Relaxed structures: Fm-3m Rb2Se(111) on P3221 SiO2(10-10)

2 cells of Rb2Se(111) on 2 of SiO2(10-10), with [10-1] along [0001]; the film is strained by −0.4% and −4.8% in the plane and +2.6% along its normal. The learned potential PET-MAD placed the film on the substrate, for up to three pairs of terminations. DFT then relaxed up to 6 Å on each side of the interface, with the rest of the substrate held and the rest of the film rigid, and the same atoms of each slab alone.

The interface (60 O, 16 Rb, 8 Se and 30 Si atoms), relaxed in r2SCAN+rVV10:
114
Lattice="0 5.3827 0 -9.748 0 0 0 0 50.4" pbc="T T F"
O -8.764 3.945 6.528
O -3.89 3.945 6.528
O -6.995 0.761 6.767
O -2.122 0.761 6.767
Si -8.28 5.165 7.318
Si -3.406 5.165 7.318
Si -5.91 1.584 7.536
Si -1.036 1.584 7.536
O -9.342 1.032 7.624
O -4.468 1.032 7.624
O -6.19 2.802 8.48
O -1.316 2.802 8.48
O -7.778 4.863 8.882
O -2.904 4.863 8.882
Si -7.112 3.586 9.577
Si -2.238 3.586 9.577
O -8.122 2.469 10.152
O -3.248 2.469 10.152
O -6.176 4.16 10.764
O -1.302 4.16 10.764
O -5.216 1.18 11.287
O -0.342 1.18 11.287
Si -8.619 1.802 11.532
Si -3.745 1.802 11.532
Si -6.179 0 11.832
Si -1.305 0 11.832
O -7.656 0.604 12.058
O -2.782 0.604 12.058
O -8.641 2.984 12.627
O -3.767 2.984 12.627
O -5.636 4.779 13.225
O -0.762 4.779 13.225
Si -9.575 3.588 13.793
Si -4.701 3.588 13.793
O -5.636 2.398 14.361
O -0.762 2.398 14.361
O -8.641 4.193 14.959
O -3.767 4.193 14.959
O -7.656 1.19 15.528
O -2.782 1.19 15.528
Si -6.179 1.794 15.754
Si -1.305 1.794 15.754
Si -8.616 0 16.053
Si -3.742 0 16.053
O -5.219 0.604 16.279
O -0.345 0.604 16.279
O -6.204 2.984 16.848
O -1.33 2.984 16.848
O -8.073 4.779 17.446
O -3.199 4.779 17.446
Si -7.138 3.588 18.014
Si -2.264 3.588 18.014
O -8.073 2.398 18.582
O -3.199 2.398 18.582
O -6.204 4.193 19.18
O -1.33 4.193 19.18
O -5.219 1.19 19.749
O -0.345 1.19 19.749
Si -8.616 1.794 19.974
Si -3.742 1.794 19.974
Si -6.179 0 20.275
Si -1.305 0 20.275
O -7.656 0.604 20.5
O -2.782 0.604 20.5
O -8.641 2.984 21.069
O -3.767 2.984 21.069
O -5.612 4.795 21.661
O -0.743 4.794 21.669
Si -9.616 3.549 22.2
Si -4.697 3.599 22.264
O -0.856 2.371 22.687
O -5.718 2.437 22.783
O -8.665 4.032 23.409
O -3.863 4.099 23.533
O -2.777 0.884 23.714
O -7.76 1.128 23.762
Si -1.406 1.654 24.008
Si -6.304 1.742 24.096
Si -8.637 5.319 24.37
O -5.424 0.456 24.546
O -0.388 0.501 24.537
Si -3.833 0.009 24.645
O -1.561 2.757 25.215
O -6.488 2.779 25.371
O -8.135 4.762 25.824
O -3.655 1.418 25.929
O -3.51 4.323 25.964
Si -2.9 2.804 26.162
Si -7.688 3.283 26.406
O -8.752 2.186 26.727
Rb -0.858 5.276 27.057
Rb -5.816 0.951 27.265
Se -2.386 2.613 28.444
Se -6.908 3.793 28.611
Rb -9.015 1.582 29.377
Rb -3.99 5.086 29.631
Rb -2.316 2.038 31.834
Rb -7.19 4.73 31.834
Se -8.845 2.041 33.059
Se -3.971 4.732 33.059
Rb -5.633 2.038 34.286
Rb -0.759 4.73 34.286
Rb -8.815 2.038 36.567
Rb -3.941 4.73 36.567
Se -5.596 2.041 37.792
Se -0.722 4.732 37.792
Rb -2.384 2.038 39.019
Rb -7.258 4.73 39.019
Rb -5.547 2.043 41.275
Rb -0.673 4.734 41.275
Se -2.331 2.05 42.556
Se -7.205 4.741 42.556
Rb -8.851 2.046 43.84
Rb -3.977 4.738 43.84

The strained slab of Fm-3m Rb2Se(111) alone (16 Rb and 8 Se atoms), relaxed in r2SCAN+rVV10:
24
Lattice="0 5.3827 0 -9.748 0 0 0 0 30.24" pbc="T T F"
Rb -5.604 1.99 6.776
Rb -0.73 4.681 6.776
Se -2.378 1.99 8.007
Se -7.252 4.681 8.007
Rb -8.908 1.99 9.273
Rb -4.034 4.682 9.273
Rb -2.316 1.99 11.532
Rb -7.19 4.682 11.532
Se -8.845 1.993 12.757
Se -3.971 4.684 12.757
Rb -5.634 1.99 13.984
Rb -0.76 4.682 13.984
Rb -8.815 1.99 16.265
Rb -3.941 4.682 16.265
Se -5.596 1.993 17.49
Se -0.722 4.684 17.49
Rb -2.384 1.99 18.717
Rb -7.258 4.682 18.717
Rb -5.548 1.995 20.973
Rb -0.673 4.686 20.973
Se -2.332 2.002 22.253
Se -7.206 4.693 22.253
Rb -8.851 1.998 23.538
Rb -3.977 4.69 23.538

The interface (60 O, 16 Rb, 8 Se and 30 Si atoms), relaxed in r2SCAN+rVV10:
114
Lattice="0 5.3827 0 -9.748 0 0 0 0 53.76" pbc="T T F"
O -5.275 4.505 6.614
O -0.401 4.505 6.614
Si -4.905 3.753 7.865
Si -0.031 3.753 7.865
O -5.613 2.419 8.407
O -0.739 2.419 8.407
O -8.673 4.196 8.961
O -3.799 4.196 8.961
O -7.62 1.178 9.551
O -2.746 1.178 9.551
Si -6.153 1.794 9.797
Si -1.279 1.794 9.797
Si -8.588 5.38 10.073
Si -3.714 5.38 10.073
O -5.193 0.599 10.303
O -0.319 0.599 10.303
O -6.186 2.972 10.899
O -1.312 2.972 10.899
O -8.052 4.76 11.456
O -3.178 4.76 11.456
Si -7.129 3.579 12.06
Si -2.255 3.579 12.06
O -8.072 2.396 12.624
O -3.198 2.396 12.624
O -6.204 4.193 13.224
O -1.33 4.193 13.224
O -5.219 1.19 13.793
O -0.345 1.19 13.793
Si -8.616 1.794 14.019
Si -3.742 1.794 14.019
Si -6.179 0 14.319
Si -1.305 0 14.319
O -7.656 0.604 14.545
O -2.782 0.604 14.545
O -8.641 2.984 15.113
O -3.767 2.984 15.113
O -5.636 4.779 15.711
O -0.762 4.779 15.711
Si -9.575 3.588 16.279
Si -4.701 3.588 16.279
O -5.636 2.398 16.847
O -0.762 2.398 16.847
O -8.641 4.193 17.445
O -3.767 4.193 17.445
O -7.656 1.19 18.014
O -2.782 1.19 18.014
Si -6.179 1.794 18.24
Si -1.305 1.794 18.24
Si -8.616 0 18.54
Si -3.742 0 18.54
O -5.219 0.604 18.766
O -0.345 0.604 18.766
O -6.204 2.984 19.334
O -1.33 2.984 19.334
O -8.073 4.779 19.932
O -3.199 4.779 19.932
Si -7.138 3.588 20.5
Si -2.264 3.588 20.5
O -8.073 2.398 21.069
O -3.199 2.398 21.069
O -6.204 4.193 21.666
O -1.33 4.193 21.666
O -5.219 1.19 22.235
O -0.345 1.19 22.235
Si -8.616 1.794 22.461
Si -3.742 1.794 22.461
Si -6.191 5.351 22.778
Si -1.315 5.354 22.774
O -7.638 0.639 23.035
O -2.782 0.621 23.008
O -8.566 3.145 23.417
O -3.682 3.05 23.506
O -0.96 4.54 24.115
O -5.758 4.558 24.138
Si -9.454 3.678 24.702
Si -4.505 3.709 24.724
O -0.011 2.191 25.326
O -4.829 2.262 25.59
O -3.754 4.835 25.609
O -8.825 4.855 25.66
Si -8.989 1.032 26.214
O -7.433 1.51 26.305
Si -3.905 0.855 26.407
O -2.516 1.304 26.947
Si -6.083 2.096 26.95
O -5.139 0.836 27.451
O 0 1.095 27.633
O -6.095 3.448 27.667
O -1.297 3.514 27.75
Si -1.396 1.987 28.042
Rb -8.514 4.092 28.742
Rb -3.976 4.282 29.294
Se -1.913 1.519 30.197
Se -6.754 4.926 31.32
Rb -0.175 4.529 32.009
Rb -5.2 2.175 32.148
Rb -2.015 2.068 34.546
Rb -6.889 4.759 34.546
Se -5.234 2.071 35.77
Se -0.36 4.762 35.77
Rb -8.446 2.068 36.997
Rb -3.572 4.759 36.997
Rb -5.265 2.068 39.279
Rb -0.391 4.759 39.279
Se -8.484 2.071 40.504
Se -3.61 4.762 40.504
Rb -1.948 2.068 41.73
Rb -6.822 4.759 41.73
Rb -8.532 2.072 43.986
Rb -3.658 4.763 43.986
Se -2 2.079 45.267
Se -6.874 4.771 45.267
Rb -5.229 2.076 46.551
Rb -0.355 4.767 46.551
